Relaxed point defects in Si3N8Ge3 (P-6)

Each is one defect in a periodic cell, named by the atoms that it adds and removes. Nearby atoms may have rearranged, and its site needn't be the most stable one. Unless it was free, the lattice is the bulk crystal's, which may come from another functional.

One N vacancy (Ge18N47Si18, charge -3), loosely relaxed in r2SCAN:
83
Lattice="3.9102 -6.7727 5.9804 -7.8205 0 5.9804 -3.9102 -6.7727 -5.9804" pbc="T T T"
Ge -1.479 -5.64 -1.558
Ge -4.133 -9.477 -1.507
N -2.382 -8.893 -1.486
N -6.448 -7.072 -1.475
N -2.849 -4.381 -1.517
Ge -6.116 -5.235 -1.414
N -1.34 -11.506 -0.008
N -5.01 -8.953 -0.01
N -0.014 -9.021 -0.007
Si -1.611 -8.388 -0.005
Si -6.448 -7.986 0.036
N -9.463 -6.716 0.018
N -1.565 -6.662 -0.024
N -5.098 -4.836 0.019
Si -3.648 -3.971 -0.007
N -3.894 -2.254 -0.007
N -1.077 -2.091 -0.023
N 0 -4.516 1.407
Ge -2.215 -11.998 1.519
N -3.91 -11.29 1.535
N 0.888 -11.239 1.501
Ge -4.146 -9.468 1.515
N -2.4 -8.831 1.5
N -6.357 -7.161 1.503
Ge -1.464 -5.623 1.47
Ge -9.052 -5.513 1.501
Ge -6.343 -5.087 1.504
N -2.811 -4.356 1.492
Ge -0.226 -2.695 1.471
N -1.342 -11.498 3.036
Si -7.575 -10.752 3.004
Si 0.223 -10.743 2.973
N -7.828 -9.053 3.005
N -5.015 -8.963 3.033
N -0.015 -9.016 3.004
Si -9.432 -8.4 2.984
Si -1.612 -8.385 3.002
Si -6.451 -7.985 2.974
Si 1.352 -7.952 2.985
N -9.474 -6.715 2.983
N -1.555 -6.658 2.977
N -5.088 -4.852 2.985
Si -3.651 -3.97 2.985
N -3.889 -2.255 3.004
N -1.076 -2.093 2.978
Si -5.504 -1.599 2.973
Si -2.545 -1.186 3.004
N -7.821 -4.518 4.317
Ge -6.107 -5.235 4.423
N 0 -4.516 4.402
Ge -8.057 -2.676 4.42
N -6.811 -11.203 4.505
N -2.383 -8.823 4.503
N -6.516 -7.051 4.464
N 1.309 -7.038 4.495
Ge -1.457 -5.615 4.473
Ge 1.68 -5.23 4.473
N -2.836 -4.387 4.494
N -6.279 -2.122 4.463
Ge -5.388 -12.41 4.563
Ge -4.14 -9.455 4.564
N -3.912 -11.291 4.712
Si -7.604 -10.745 6.016
N -4.995 -8.772 5.997
Si -1.592 -8.365 6.015
Si 1.362 -7.96 5.974
Si -6.469 -7.95 5.972
N -1.472 -6.637 5.969
N -5.177 -4.802 5.958
Si -3.661 -3.976 5.976
N -3.914 -2.278 5.973
Si -5.524 -1.631 5.971
Ge -4.157 -9.725 7.484
N -2.353 -8.702 7.481
N 1.371 -7.056 7.48
N -6.554 -7.033 7.472
Ge -1.46 -5.632 7.496
Ge -6.131 -5.232 7.451
N -2.883 -4.435 7.482
N -6.276 -2.161 7.471
N -4.988 -8.756 8.962
N -1.466 -6.639 9.012
N -5.186 -4.795 8.957

One N vacancy (Ge18N47Si18, charge +1), loosely relaxed in r2SCAN:
83
Lattice="3.9102 -6.7727 5.9804 -7.8205 0 5.9804 -3.9102 -6.7727 -5.9804" pbc="T T T"
Ge -4.14 -9.463 -1.496
N -2.393 -8.821 -1.503
N -6.47 -7.053 -1.504
Ge -1.466 -5.621 -1.485
Ge -6.128 -5.232 -1.505
N -2.896 -4.44 -1.475
N -1.271 -11.54 0.004
N -7.818 -9.026 0.005
N 0.003 -9.038 0.004
N -5.014 -8.879 0.002
Si -1.601 -8.39 -0.003
Si -6.467 -7.953 -0.008
N -1.5 -6.669 0.002
N -9.314 -6.649 0.01
N -5.229 -4.743 0.01
Si -3.672 -3.969 0.017
N -3.918 -2.261 0.005
N -1.113 -2.141 0.002
N -0.002 -4.516 1.445
Ge -2.218 -12.007 1.492
Ge -4.137 -9.468 1.49
N -2.388 -8.844 1.489
N -6.482 -7.027 1.5
Ge -9.232 -5.603 1.498
Ge -1.462 -5.625 1.498
Ge -6.178 -5.196 1.498
N -2.887 -4.436 1.5
Ge -0.23 -2.696 1.499
N -3.908 -11.289 1.55
N -1.273 -11.54 2.984
Si -7.573 -10.739 2.984
Si 0.255 -10.744 3.003
N -7.818 -9.026 2.99
N 0.004 -9.038 2.99
N -5.014 -8.887 2.983
Si -9.421 -8.387 2.985
Si -1.601 -8.393 2.983
Si -6.465 -7.958 3.002
Si 1.358 -7.969 2.985
N -9.307 -6.65 2.985
N -1.51 -6.672 2.991
N -5.231 -4.74 2.988
Si -3.671 -3.97 2.985
N -3.919 -2.262 2.99
N -1.112 -2.129 2.99
Si -5.519 -1.622 3.003
Si -2.558 -1.192 2.984
N -7.82 -4.517 4.336
Ge -5.376 -12.398 4.476
N -6.783 -11.195 4.477
Ge -4.137 -9.469 4.474
N -2.391 -8.851 4.475
N -6.439 -7.065 4.504
N 1.377 -7.065 4.478
Ge -1.466 -5.629 4.487
Ge -6.131 -5.237 4.499
Ge 1.696 -5.231 4.486
N 0 -4.517 4.502
N -2.897 -4.439 4.478
Ge -8.043 -2.695 4.496
N -6.307 -2.045 4.505
N -3.91 -11.291 4.614
Si -7.563 -10.744 5.972
N -5.012 -8.931 5.987
Si -1.611 -8.399 5.971
Si -6.463 -7.972 5.997
Si 1.355 -7.968 5.977
N -1.536 -6.678 5.984
N -5.207 -4.74 5.984
Si -3.666 -3.966 5.978
Si -5.509 -1.612 5.997
N -6.749 -11.19 7.48
Ge -4.145 -9.515 7.477
N -2.406 -8.874 7.479
N -6.451 -7.058 7.48
N 1.352 -7.059 7.469
Ge -1.463 -5.624 7.472
Ge -6.132 -5.228 7.48
N -2.877 -4.42 7.47
N -6.305 -2.061 7.48
N -5.012 -8.932 8.967
N -1.532 -6.675 8.964
N -5.198 -4.75 8.972

One N vacancy (Ge18N47Si18, charge -1), loosely relaxed in r2SCAN:
83
Lattice="3.9102 -6.7727 5.9804 -7.8205 0 5.9804 -3.9102 -6.7727 -5.9804" pbc="T T T"
Ge -4.116 -9.482 -1.531
N -2.399 -8.764 -1.531
N -6.449 -7.088 -1.492
Ge -1.448 -5.595 -1.524
Ge -6.118 -5.255 -1.464
N -2.881 -4.416 -1.495
N -1.291 -11.534 0.011
N -5.008 -8.995 -0.034
N -0.014 -9.037 -0.007
Si -1.608 -8.369 -0.016
Si -6.43 -8.029 -0.005
N -1.496 -6.644 -0.017
N -5.176 -4.834 0.027
Si -3.681 -3.998 0.009
N -3.945 -2.284 0.019
N -1.127 -2.1 0.001
N -9.214 -6.591 0.066
N 0.003 -4.487 1.427
Ge -2.217 -12.023 1.511
N -3.908 -11.311 1.546
Ge -4.144 -9.488 1.497
N -2.408 -8.822 1.48
N -6.28 -7.228 1.491
Ge -1.449 -5.613 1.49
Ge -8.842 -5.362 1.495
Ge -6.236 -5.353 1.491
N -2.862 -4.418 1.495
Ge -0.222 -2.665 1.479
N -9.208 -6.578 2.932
N -1.292 -11.541 3.005
Si 0.261 -10.763 2.967
Si -7.586 -10.747 2.998
N -7.834 -9.041 2.998
N -5.019 -8.99 3.02
N -0.017 -9.043 2.992
Si -1.615 -8.395 2.988
Si -9.4 -8.298 2.961
Si -6.44 -8.016 2.993
Si 1.307 -7.934 2.998
N -1.527 -6.669 2.986
N -5.183 -4.819 2.958
Si -3.681 -3.996 2.977
N -3.938 -2.281 2.993
N -1.116 -2.136 2.975
Si -5.552 -1.637 2.986
Si -2.575 -1.214 2.996
N -7.817 -4.452 4.315
Ge -6.135 -5.225 4.446
Ge -5.372 -12.406 4.509
N -6.798 -11.21 4.493
Ge -4.142 -9.468 4.53
N -2.396 -8.849 4.485
N -6.495 -7.049 4.462
N 1.277 -7.048 4.512
Ge -1.468 -5.639 4.495
Ge 1.691 -5.243 4.495
N 0.005 -4.53 4.457
N -2.885 -4.435 4.482
Ge -8.058 -2.623 4.478
N -6.31 -1.994 4.526
N -3.902 -11.292 4.669
Si -7.558 -10.758 6.013
N -5.012 -8.771 5.97
Si -1.652 -8.426 6.013
Si 1.31 -7.976 5.99
Si -6.498 -7.935 5.97
N -1.552 -6.69 5.997
N -5.21 -4.773 5.964
Si -3.68 -3.978 5.972
N -3.919 -2.272 5.972
Si -5.488 -1.536 6.01
N -6.761 -11.221 7.479
Ge -4.318 -9.581 7.495
N -2.464 -8.913 7.493
N 1.327 -7.072 7.486
N -6.553 -7.031 7.475
Ge -1.475 -5.63 7.485
Ge -6.139 -5.225 7.467
N -2.896 -4.432 7.475
N -6.304 -2.019 7.477
N -5.011 -8.733 8.999
N -1.522 -6.677 8.976
N -5.199 -4.785 8.972

One N vacancy (Ge18N47Si18, charge -2, atomic moments summing to 0.7 μB), loosely relaxed in r2SCAN:
83
Lattice="3.9102 -6.7727 5.9804 -7.8205 0 5.9804 -3.9102 -6.7727 -5.9804" pbc="T T T"
Ge -4.125 -9.479 -1.518
N -2.389 -8.834 -1.509
N -6.45 -7.078 -1.482
Ge -1.462 -5.619 -1.538
N -2.863 -4.397 -1.505
Ge -6.117 -5.242 -1.44
N -1.318 -11.516 0.002
N -5.007 -8.969 -0.02
N -0.013 -9.027 -0.007
Si -1.61 -8.38 -0.01
Si -6.438 -8.004 0.017
N -9.343 -6.662 0.036
N -1.537 -6.655 -0.02
N -5.131 -4.841 0.021
Si -3.663 -3.984 0.002
N -3.915 -2.268 0.004
N -1.097 -2.092 -0.013
N 0 -4.503 1.419
Ge -2.219 -12.01 1.514
N -3.91 -11.298 1.54
N 0.964 -11.235 1.499
Ge -4.144 -9.476 1.507
N -2.402 -8.828 1.491
N -6.321 -7.185 1.497
Ge -1.458 -5.619 1.481
Ge -8.995 -5.459 1.495
Ge -6.295 -5.225 1.497
N -2.833 -4.383 1.495
Ge -0.225 -2.682 1.474
N -1.318 -11.517 3.018
Si -7.579 -10.751 3
Si 0.24 -10.751 2.974
N -7.827 -9.049 3
N -5.016 -8.973 3.028
N -0.014 -9.028 2.997
Si -9.415 -8.36 2.973
Si -1.613 -8.39 2.997
Si -6.445 -7.997 2.983
Si 1.332 -7.941 2.991
N -9.345 -6.654 2.959
N -1.542 -6.664 2.983
N -5.132 -4.838 2.974
Si -3.666 -3.982 2.982
N -3.909 -2.267 3
N -1.092 -2.109 2.977
Si -5.524 -1.618 2.978
Si -2.558 -1.197 3.001
N -7.82 -4.487 4.321
Ge -6.121 -5.229 4.436
N 0.002 -4.522 4.431
Ge -8.059 -2.65 4.444
Ge -5.377 -12.406 4.532
N -6.804 -11.208 4.499
Ge -4.141 -9.458 4.55
N -2.387 -8.837 4.495
N -6.511 -7.048 4.462
N 1.292 -7.041 4.503
Ge -1.461 -5.627 4.485
Ge 1.685 -5.235 4.484
N -2.858 -4.411 4.488
N -6.294 -2.064 4.492
N -3.907 -11.29 4.688
Si -7.585 -10.749 6.011
N -5.001 -8.763 5.985
Si -1.617 -8.395 6.014
Si 1.339 -7.966 5.981
Si -6.482 -7.939 5.971
N -1.508 -6.663 5.983
N -5.193 -4.785 5.962
Si -3.668 -3.978 5.974
N -3.913 -2.276 5.974
Si -5.506 -1.594 5.986
Ge -4.234 -9.657 7.489
N -2.398 -8.799 7.486
N 1.35 -7.063 7.483
N -6.558 -7.029 7.474
Ge -1.466 -5.631 7.49
Ge -6.136 -5.228 7.458
N -2.889 -4.435 7.478
N -6.287 -2.1 7.473
N -4.994 -8.736 8.978
N -1.492 -6.658 8.993
N -5.194 -4.787 8.965

One Si vacancy (Ge18N48Si17, charge -4), loosely relaxed in r2SCAN:
83
Lattice="3.9102 -6.7727 5.9804 -7.8205 0 5.9804 -3.9102 -6.7727 -5.9804" pbc="T T T"
N -2.393 -9.259 -1.759
Ge -4.127 -9.461 -1.523
N -6.492 -7.023 -1.486
Ge -6.1 -5.202 -1.491
N -2.835 -4.36 -1.483
Ge -1.486 -5.697 -1.412
N -1.205 -11.625 -0.003
N -4.989 -8.842 -0.004
Si -6.448 -7.949 -0.003
N -9.305 -6.656 -0.013
N -1.655 -6.71 0.015
N -5.16 -4.744 0.014
Si -3.619 -3.931 0.013
N -3.883 -2.215 0.039
N -1.1 -2.063 0.006
Ge -1.486 -5.682 1.433
Ge -2.226 -11.762 1.505
N -3.994 -11.294 1.463
Ge -4.104 -9.441 1.506
N -6.477 -7.034 1.497
Ge -9.287 -5.654 1.531
Ge -6.125 -5.206 1.497
N -7.827 -4.512 1.476
N -0.015 -4.502 1.541
N -2.863 -4.366 1.523
Ge -0.227 -2.674 1.513
N -2.357 -9.31 1.752
N -7.814 -9.044 2.922
N -1.182 -11.633 3.022
Si -7.568 -10.749 2.984
Si 0.293 -10.728 3
N 0.04 -9.025 3.036
N -5.032 -8.86 2.999
Si -9.453 -8.462 3
Si -1.603 -8.481 2.967
Si -6.489 -7.956 3.005
Si 1.351 -7.912 3.004
N -9.368 -6.712 3.017
N -1.622 -6.73 2.962
N -5.194 -4.728 2.993
Si -3.654 -3.935 2.992
N -3.914 -2.224 3.014
N -1.153 -2.082 2.974
Si -5.521 -1.617 3
Si -2.569 -1.118 2.96
N -7.842 -4.509 4.447
Ge -5.347 -12.375 4.473
N -3.886 -11.258 4.462
N -6.771 -11.226 4.455
Ge -4.104 -9.417 4.474
N -2.33 -8.897 4.537
N -6.465 -7.027 4.477
N 1.335 -6.981 4.482
Ge -1.509 -5.688 4.454
Ge -6.154 -5.213 4.482
Ge 1.663 -5.054 4.486
N -0.102 -4.548 4.517
N -2.903 -4.432 4.484
Ge -8.077 -2.696 4.492
N -6.309 -2.069 4.479
Si -7.558 -10.683 5.973
N -7.682 -9.079 5.959
N -4.884 -8.729 5.976
Si -1.596 -8.41 6.007
Si -6.502 -7.989 5.98
Si 1.366 -7.859 5.99
N -1.63 -6.699 5.979
N -5.213 -4.731 5.974
Si -3.672 -3.963 5.974
N -3.901 -2.248 5.956
Si -5.511 -1.601 5.956
N -6.299 -2.051 7.405
N -6.755 -11.211 7.492
Ge -4.147 -9.45 7.467
N -2.366 -8.887 7.504
N -6.466 -7.035 7.477
N 1.323 -6.952 7.481
Ge -1.485 -5.643 7.453
Ge -6.148 -5.222 7.477
N -2.892 -4.429 7.454
N -5.138 -4.85 8.946
N -4.995 -8.838 8.97
N -1.545 -6.673 8.965

One Si vacancy (Ge18N48Si17, charge -3, atomic moments summing to 0.7 μB), loosely relaxed in r2SCAN:
83
Lattice="3.9102 -6.7727 5.9804 -7.8205 0 5.9804 -3.9102 -6.7727 -5.9804" pbc="T T T"
N -2.371 -9.202 -1.732
Ge -4.101 -9.451 -1.516
N -6.494 -7.03 -1.49
Ge -6.106 -5.209 -1.488
N -2.845 -4.391 -1.483
Ge -1.469 -5.699 -1.41
N -1.249 -11.619 0.001
N -7.812 -9.017 -0.022
N -4.985 -8.848 -0.004
Si -6.444 -7.951 -0.005
N -9.322 -6.653 -0.013
N -1.525 -6.74 0.014
N -5.171 -4.743 0.012
Si -3.625 -3.945 0.009
N -3.893 -2.229 0.03
N -1.104 -2.067 0.009
Ge -1.467 -5.687 1.432
Ge -2.247 -11.832 1.517
N -3.987 -11.292 1.473
Ge -4.077 -9.435 1.496
N -6.477 -7.034 1.494
Ge -9.279 -5.654 1.528
Ge -6.13 -5.206 1.493
N -7.83 -4.507 1.471
N -0.015 -4.492 1.542
N -2.863 -4.393 1.51
Ge -0.223 -2.669 1.514
N -2.332 -9.252 1.724
N -7.81 -9.032 2.943
N -1.203 -11.627 3.018
Si -7.571 -10.736 2.988
Si 0.277 -10.737 3.007
N 0.032 -9.03 3.029
N -5.03 -8.864 2.986
Si -1.614 -8.464 2.975
Si -9.454 -8.447 2.998
Si -6.48 -7.951 2.996
Si 1.345 -7.919 3.006
N -9.363 -6.698 3.013
N -1.593 -6.715 2.968
N -5.193 -4.727 2.983
Si -3.65 -3.942 2.983
N -3.92 -2.23 2.999
N -1.148 -2.091 2.982
Si -5.527 -1.617 2.994
Si -2.566 -1.137 2.965
N -7.842 -4.497 4.44
Ge -5.346 -12.38 4.474
N -3.892 -11.261 4.464
N -6.778 -11.214 4.476
Ge -4.116 -9.427 4.461
N -2.355 -8.873 4.544
N -6.457 -7.007 4.471
N 1.334 -6.994 4.484
Ge -1.505 -5.674 4.459
Ge -6.153 -5.181 4.472
Ge 1.647 -5.096 4.477
N -0.092 -4.54 4.518
N -2.903 -4.425 4.482
Ge -8.077 -2.687 4.493
N -6.311 -2.066 4.476
Si -7.586 -10.781 5.986
N -7.609 -9.112 5.955
N -4.976 -8.805 5.967
Si -1.602 -8.405 6.007
Si -6.48 -7.893 5.98
Si 1.356 -7.882 5.989
N -1.609 -6.691 5.983
N -5.209 -4.737 5.975
Si -3.67 -3.957 5.974
Si -5.513 -1.602 5.954
N -6.293 -2.05 7.406
N -6.771 -11.217 7.49
Ge -4.162 -9.455 7.471
N -2.393 -8.868 7.497
N -6.461 -7.015 7.485
N 1.321 -6.973 7.48
Ge -1.489 -5.635 7.458
Ge -6.148 -5.189 7.486
N -2.894 -4.418 7.461
N -5.006 -8.841 8.971
N -1.554 -6.669 8.967
N -5.139 -4.839 8.959

One Ge vacancy (Ge17N48Si18, charge -4), loosely relaxed in r2SCAN:
83
Lattice="3.9102 -6.7727 5.9804 -7.8205 0 5.9804 -3.9102 -6.7727 -5.9804" pbc="T T T"
Ge -4.156 -9.472 -1.489
N -2.395 -8.863 -1.485
N -6.478 -7.054 -1.468
Ge -1.439 -5.62 -1.516
N -2.813 -4.377 -1.515
Ge -6.089 -5.215 -1.329
N -1.299 -11.527 0.001
N -0.002 -9.039 0.009
N -5.018 -8.894 -0.004
Si -1.605 -8.394 0.002
N -9.399 -6.683 0.01
N -1.542 -6.674 -0.006
N -5.171 -4.652 0.023
Si -3.693 -3.979 -0.004
N -1.07 -2.077 -0.008
Si -6.493 -7.94 0.067
Ge -2.216 -11.981 1.534
N -3.914 -11.281 1.45
Ge -4.169 -9.456 1.503
N -2.396 -8.848 1.499
N -6.57 -7.152 1.498
Ge -9.171 -5.593 1.5
Ge -1.474 -5.608 1.484
N -7.77 -4.54 1.5
N 0.014 -4.523 1.517
N -2.795 -4.336 1.491
Ge -0.237 -2.706 1.492
Si -6.488 -7.942 2.927
N -1.301 -11.536 3.029
Si -7.571 -10.753 2.999
Si 0.24 -10.769 2.994
N -7.847 -9.07 3.049
N -0.004 -9.036 2.993
N -5.03 -8.918 3.009
Si -9.426 -8.4 2.992
Si -1.607 -8.392 2.995
Si 1.363 -7.972 2.981
N -9.409 -6.686 2.989
N -1.515 -6.669 2.98
N -5.157 -4.692 2.972
Si -3.698 -3.977 2.981
N -3.888 -2.232 2.976
N -1.072 -2.068 2.99
Si -5.512 -1.645 2.975
Si -2.551 -1.159 3.018
Ge -6.08 -5.23 4.329
N -3.898 -11.297 4.431
Ge -5.343 -12.41 4.505
N -6.79 -11.22 4.496
Ge -4.145 -9.486 4.499
N -2.404 -8.81 4.482
N -6.5 -7.065 4.464
N 1.356 -7.051 4.482
Ge -1.453 -5.625 4.483
Ge 1.696 -5.227 4.476
N 0.012 -4.518 4.452
N -2.802 -4.378 4.493
Ge -8.054 -2.721 4.463
N -6.321 -2.053 4.475
N -7.796 -4.529 4.558
N -5.168 -4.833 5.95
N -3.94 -2.294 5.928
Si -7.571 -10.758 5.998
N 0.026 -9.004 5.978
N -5.005 -8.864 5.983
Si -1.598 -8.421 5.993
Si -6.459 -7.955 5.951
Si 1.367 -7.95 5.988
N -1.496 -6.674 5.976
Si -3.672 -3.986 5.955
Si -5.52 -1.627 5.968
Ge -6.116 -5.242 7.433
N -6.832 -11.237 7.477
Ge -4.121 -9.578 7.47
N -2.423 -8.767 7.471
N -6.494 -7.063 7.467
N 1.373 -7.037 7.481
Ge -1.458 -5.633 7.479
N -2.875 -4.423 7.476
N -6.293 -2.107 7.474
N -4.995 -8.854 8.96
N -1.514 -6.673 8.977
N -5.176 -4.809 8.955

One Ge vacancy (Ge17N48Si18, charge -3, atomic moments summing to 0.7 μB), loosely relaxed in r2SCAN:
83
Lattice="3.9102 -6.7727 5.9804 -7.8205 0 5.9804 -3.9102 -6.7727 -5.9804" pbc="T T T"
Ge -4.152 -9.466 -1.49
N -2.393 -8.857 -1.486
N -6.474 -7.056 -1.467
Ge -1.461 -5.626 -1.503
N -2.841 -4.393 -1.494
Ge -6.095 -5.225 -1.326
N -1.297 -11.526 0.009
N 0.003 -9.042 0.013
N -5.022 -8.902 -0.004
Si -1.601 -8.399 0.003
N -9.386 -6.679 0.005
N -1.532 -6.676 0
N -5.186 -4.655 0.047
Si -3.694 -3.972 0.015
N -1.076 -2.087 -0.007
Si -6.492 -7.944 0.069
Ge -2.218 -11.984 1.538
N -3.915 -11.279 1.492
Ge -4.163 -9.452 1.5
N -2.392 -8.849 1.499
N -6.576 -7.146 1.498
Ge -9.177 -5.625 1.502
Ge -1.471 -5.608 1.486
N -7.719 -4.546 1.507
N 0.013 -4.522 1.477
N -2.797 -4.338 1.493
Ge -0.235 -2.704 1.494
Si -6.488 -7.948 2.924
N -1.305 -11.533 3.04
Si -7.578 -10.754 2.993
Si 0.24 -10.769 3.002
N -7.846 -9.07 3.047
N 0.001 -9.04 2.992
N -5.031 -8.923 3.006
Si -9.424 -8.405 2.992
Si -1.602 -8.392 2.992
Si 1.363 -7.971 2.979
N -9.396 -6.685 2.995
N -1.505 -6.669 2.978
N -5.168 -4.694 2.952
Si -3.694 -3.971 2.971
N -3.889 -2.233 2.975
N -1.077 -2.076 2.989
Si -5.506 -1.633 2.978
Si -2.548 -1.16 3.016
Ge -6.093 -5.24 4.324
Ge -5.358 -12.408 4.497
N -3.907 -11.294 4.535
N -6.797 -11.223 4.492
Ge -4.139 -9.474 4.491
N -2.4 -8.809 4.481
N -6.491 -7.07 4.464
N 1.368 -7.053 4.479
Ge -1.456 -5.62 4.477
Ge 1.697 -5.227 4.479
N -7.814 -4.528 4.455
N 0.012 -4.514 4.455
N -2.826 -4.393 4.478
Ge -8.049 -2.709 4.471
N -6.319 -2.044 4.476
N -5.188 -4.82 5.932
Si -3.681 -3.987 5.946
N -3.938 -2.294 5.925
Si -7.568 -10.76 5.999
N 0.024 -9.004 5.982
N -5.007 -8.881 5.983
Si -1.593 -8.406 5.987
Si -6.459 -7.958 5.955
Si 1.369 -7.948 5.987
N -1.49 -6.666 5.97
Si -5.516 -1.628 5.972
Ge -6.118 -5.242 7.428
N -6.805 -11.235 7.485
Ge -4.111 -9.531 7.469
N -2.415 -8.757 7.47
N -6.484 -7.064 7.466
N 1.378 -7.038 7.481
Ge -1.462 -5.625 7.472
N -2.888 -4.43 7.466
N -6.294 -2.102 7.474
N -5 -8.876 8.959
N -1.507 -6.666 8.972
N -5.184 -4.803 8.952

One interstitial N atom (Ge18N49Si18, charge +1), loosely relaxed in r2SCAN:
85
Lattice="3.9102 -6.7727 5.9804 -7.8205 0 5.9804 -3.9102 -6.7727 -5.9804" pbc="T T T"
N -2.051 -6.868 -3.112
Ge -1.736 -5.79 -1.678
Ge -4.145 -9.503 -1.501
N -2.368 -8.968 -1.5
N -6.441 -7.056 -1.5
Ge -6.12 -5.231 -1.484
N -2.907 -4.395 -1.494
N -1.529 -6.684 -0.11
N -1.255 -11.549 0
N -7.775 -9.041 -0.012
N -4.985 -8.886 -0.006
Si -1.601 -8.423 -0.038
Si -6.434 -7.966 -0.008
N -9.345 -6.704 -0.023
N -5.203 -4.753 0.024
Si -3.664 -3.951 0.013
N -1.086 -2.065 0.008
Ge -1.444 -5.643 1.41
N 0.017 -4.545 1.397
Ge -2.199 -11.998 1.495
N -3.883 -11.281 1.545
Ge -4.131 -9.465 1.496
N -2.384 -8.839 1.467
N -6.461 -7.078 1.5
Ge -9.487 -5.752 1.479
Ge -6.069 -5.286 1.531
N -2.827 -4.405 1.464
Ge -0.23 -2.732 1.471
N -7.887 -4.627 1.921
Si -9.483 -8.532 2.941
N -1.537 -6.664 2.933
N -1.289 -11.512 2.999
Si -7.541 -10.738 2.985
Si 0.226 -10.7 2.988
N -7.826 -9.021 2.992
N -0.008 -9.006 2.985
N -5.012 -8.915 3.003
Si -1.616 -8.379 2.963
Si -6.457 -7.969 3.008
Si 1.343 -7.936 2.997
N -5.091 -4.827 2.986
Si -3.597 -3.967 2.975
N -3.875 -2.263 2.967
N -1.074 -2.127 2.974
Si -5.47 -1.612 2.966
Si -2.522 -1.186 2.98
N -8.132 -5.018 3.329
Ge -1.445 -5.649 4.449
N -7.569 -4.345 4.412
Ge -5.363 -12.411 4.472
N -6.762 -11.191 4.481
Ge -4.134 -9.478 4.501
N -2.392 -8.845 4.465
N -6.419 -7.059 4.505
N 1.349 -7.041 4.489
Ge -5.961 -5.261 4.524
Ge 1.712 -5.22 4.483
N 0.011 -4.543 4.469
N -2.817 -4.398 4.475
Ge -7.994 -2.542 4.504
N -6.238 -2.006 4.461
N -3.903 -11.301 4.701
Si -7.566 -10.727 5.962
N -7.809 -9.025 5.97
N -0.001 -9.021 5.979
N -5.01 -8.922 6.007
Si -1.613 -8.397 5.964
Si -6.453 -7.96 5.999
Si 1.351 -7.942 5.982
N -1.536 -6.675 5.963
N -5.067 -4.827 6.022
Si -3.585 -3.968 5.985
Si -5.467 -1.663 5.961
N -6.251 -2.261 7.393
N -6.788 -11.15 7.47
Ge -4.16 -9.453 7.52
N -2.39 -8.887 7.471
N -6.465 -7.047 7.481
N 1.355 -7.043 7.477
Ge -1.427 -5.618 7.453
Ge -6.099 -5.221 7.475
N -2.811 -4.388 7.486
N -1.483 -6.663 8.941
N -5.021 -8.867 8.997
N -5.161 -4.766 8.971

One interstitial N atom (Ge18N49Si18, charge +3), loosely relaxed in r2SCAN:
85
Lattice="3.9102 -6.7727 5.9804 -7.8205 0 5.9804 -3.9102 -6.7727 -5.9804" pbc="T T T"
Ge -4.154 -9.483 -1.495
N -2.399 -8.884 -1.483
N -6.49 -7.069 -1.484
Ge -1.454 -5.622 -1.521
Ge -6.134 -5.258 -1.467
N -2.827 -4.372 -1.513
N -1.302 -11.537 0.003
N -0.033 -9.021 0.016
N -5.006 -8.891 0.005
Si -1.647 -8.385 0.001
Si -6.468 -8.009 -0.021
N -9.463 -6.756 -0.036
N -1.526 -6.665 -0.025
N -5.094 -4.801 -0.011
Si -3.58 -3.928 -0.006
N -3.897 -2.246 0.015
N -1.094 -2.125 -0.027
N -8.278 -4.553 1.022
N 0.016 -4.532 1.413
Ge -2.223 -11.988 1.512
N 0.907 -11.203 1.516
Ge -4.155 -9.479 1.508
N -2.418 -8.829 1.497
N -6.456 -7.101 1.5
Ge -9.962 -6 1.48
Ge -5.526 -5.562 1.524
Ge -1.44 -5.637 1.482
N -2.836 -4.407 1.496
Ge -0.251 -2.72 1.483
N -3.91 -11.29 1.553
N -7.38 -4.454 1.69
N -1.308 -11.534 3.033
Si -7.56 -10.764 2.991
Si 0.194 -10.711 3.037
N -7.824 -9.055 2.994
N -0.029 -9.016 2.994
N -5.012 -8.902 3.021
Si -9.436 -8.476 3.013
Si -1.638 -8.378 2.981
Si -6.476 -8.005 3.02
Si 1.285 -7.927 3.04
N -9.427 -6.727 2.993
N -1.516 -6.665 2.983
Si -3.55 -3.94 3.028
N -3.893 -2.257 2.983
N -1.097 -2.118 2.982
Si -5.472 -1.612 3.02
Si -2.536 -1.178 2.983
N -5.002 -4.878 3.058
N -7.803 -4.533 4.307
Ge -5.395 -12.388 4.502
N -6.778 -11.164 4.508
Ge -4.12 -9.471 4.505
N -2.382 -8.855 4.494
N -6.537 -7.043 4.468
N 1.311 -7.03 4.511
Ge -1.43 -5.626 4.485
Ge -6.109 -5.239 4.479
Ge 1.684 -5.213 4.486
N 0.008 -4.514 4.459
N -2.792 -4.373 4.518
Ge -8.041 -2.72 4.46
N -6.275 -2.161 4.459
N -3.909 -11.301 4.609
Si -6.544 -7.933 5.95
Si -7.63 -10.716 5.96
N -5.036 -8.815 5.961
Si -1.567 -8.366 5.951
Si 1.376 -7.94 5.99
N -1.533 -6.659 5.982
N -5.166 -4.785 5.969
Si -3.628 -3.994 5.991
N -3.909 -2.284 5.994
Si -5.522 -1.726 5.965
N -2.395 -8.772 7.476
Ge -4.186 -8.496 7.479
N -6.371 -7.066 7.48
N 1.372 -7.043 7.481
Ge -1.443 -5.631 7.488
Ge -6.108 -5.204 7.473
N -2.862 -4.44 7.489
N -6.313 -2.095 7.478
N -5.039 -8.821 8.991
N -1.536 -6.667 9.001
N -5.176 -4.779 8.976
